Relaxed structures: I-42d ZnSiAs2(110) on F-43m GaAs(110)

1 cell of ZnSiAs2(110) on 2 of GaAs(110), with [1-1-1] along [1-1-2]; the film is strained by +3.6% and +1.0% in the plane and −1.3% along its normal. The learned potential PET-MAD placed the film on the substrate, for up to three pairs of terminations. DFT then relaxed up to 6 Å on each side of the interface, with the rest of the substrate held and the rest of the film rigid, and the same atoms of each slab alone.

The interface (48 As, 24 Ga, 12 Si and 12 Zn atoms), relaxed in r2SCAN+rVV10:
96
Lattice="3.9949 5.6497 0 -3.9949 5.6497 0 0 0 60.48" pbc="T T F"
As -0.008 1.229 7.28
As -0.008 6.878 7.28
Ga -2.005 8.071 7.949
Ga 1.99 8.071 7.949
Ga -0.001 0.015 9.433
Ga -0.001 5.665 9.433
As -2 4.246 9.533
As 1.995 4.246 9.533
As -0.001 1.387 11.499
As -0.001 7.037 11.499
Ga -1.998 8.46 11.531
Ga 1.997 8.46 11.531
Ga 0 0 13.513
As -1.998 4.237 13.513
As 1.997 4.237 13.513
Ga 0 5.65 13.513
As 0 1.412 15.51
Ga -1.997 2.825 15.51
Ga 1.997 2.825 15.51
As 0 7.062 15.51
Ga 0 0 17.507
As -1.998 4.237 17.507
As 1.997 4.237 17.507
Ga 0 5.65 17.507
As 0 1.412 19.505
Ga -1.997 2.825 19.505
Ga 1.997 2.825 19.505
As 0 7.062 19.505
Ga 0 0 21.502
As -1.998 4.237 21.502
As 1.997 4.237 21.502
Ga 0 5.65 21.502
As 0 1.412 23.5
Ga -1.997 2.825 23.5
Ga 1.997 2.825 23.5
As 0 7.062 23.5
As -1.996 4.232 25.51
As 1.995 4.24 25.48
Ga 0.001 5.647 25.486
Ga 3.993 5.648 25.499
As 0.015 1.406 27.504
Ga 1.998 2.846 27.479
As -0.02 7.061 27.47
Ga 1.993 8.451 27.503
As -1.98 4.24 29.524
As 1.978 4.201 29.48
Ga 3.929 5.627 29.496
Ga 0.068 5.675 29.475
As 0.036 7.089 31.448
Si 1.927 8.466 31.445
As -0.04 1.469 31.491
Zn -1.941 8.496 31.475
As -2.035 4.278 33.331
Si 3.992 5.65 33.39
Zn 0.006 5.677 33.413
As 2.035 4.276 33.457
As 0.049 1.452 35.28
Zn -2.004 2.849 35.337
Si 2 2.842 35.347
As -0.053 7.101 35.398
As 1.946 4.269 37.244
Zn -0.009 0.026 37.285
As -1.956 4.28 37.339
Si -0.002 5.67 37.291
Si -1.996 2.844 39.241
Zn 1.992 2.849 39.246
As 0.044 7.105 39.193
As -0.049 1.444 39.286
As -2.049 4.269 41.148
Si -0.002 0.02 41.194
As 2.039 4.28 41.243
Zn -0.009 5.676 41.189
As 0.044 1.455 43.097
Zn -2.003 2.849 43.15
Si 1.999 2.844 43.145
As -0.049 7.094 43.19
Zn -0.009 0.026 45.093
As -1.956 4.28 45.147
As 1.946 4.269 45.052
Si -0.002 5.67 45.099
Si -1.996 2.844 47.049
As 0.044 7.105 47.001
As -0.049 1.444 47.094
Zn 1.992 2.849 47.054
As -2.044 4.281 48.963
As 2.04 4.25 49.036
Zn 0.017 5.672 48.988
Si 3.98 5.665 48.99
As 0.024 1.47 50.881
Zn -1.972 2.929 51.039
As -0.005 7.116 51.017
Si -1.988 8.469 50.966
Si -0.127 5.238 52.41
Zn 0.064 10.947 52.465
As 1.886 4.126 52.944
As -1.932 4.155 53.216

The strained slab of I-42d ZnSiAs2(110) alone (24 As, 12 Si and 12 Zn atoms), relaxed in r2SCAN+rVV10:
48
Lattice="3.9949 5.6497 0 -3.9949 5.6497 0 0 0 35.84" pbc="T T F"
As 0.074 6.965 6.858
As -0.122 1.298 7.165
Zn -1.932 8.078 7.638
Si 1.854 8.062 7.708
Zn 0.042 5.745 9.047
As -2.008 4.306 9.063
Si -0.004 11.292 9.13
As 2.029 4.275 9.209
As 0.048 1.42 11.051
Zn -1.98 2.832 11.096
Si 1.979 2.835 11.106
As -0.06 7.095 11.127
Zn -0.011 0.019 13.037
As 1.943 4.261 12.996
Si -0.004 5.663 13.042
As -1.958 4.273 13.091
As 0.041 7.098 14.945
As -0.052 1.437 15.038
Si -1.998 2.837 14.993
Zn 1.99 2.842 14.998
Si -0.004 0.013 16.946
As -2.052 4.261 16.9
Zn -0.011 5.668 16.941
As 2.037 4.273 16.995
As 0.041 1.448 18.849
Zn -2.005 2.842 18.902
Si 1.997 2.837 18.897
As -0.052 7.087 18.942
Zn -0.011 0.019 20.845
As 1.943 4.261 20.804
As -1.958 4.273 20.899
Si -0.004 5.663 20.851
As -0.052 1.437 22.846
Si -1.998 2.837 22.801
Zn 1.99 2.842 22.806
As 0.041 7.098 22.753
As -2.046 4.274 24.715
Zn 0.015 5.664 24.74
Si 3.978 5.657 24.742
As 2.038 4.243 24.788
As 0.022 1.463 26.633
Si -1.99 8.462 26.718
Zn -1.974 2.922 26.791
As -0.007 7.109 26.769
Si -0.129 5.231 28.162
Zn 0.062 10.94 28.217
As 1.884 4.119 28.696
As -1.934 4.148 28.968
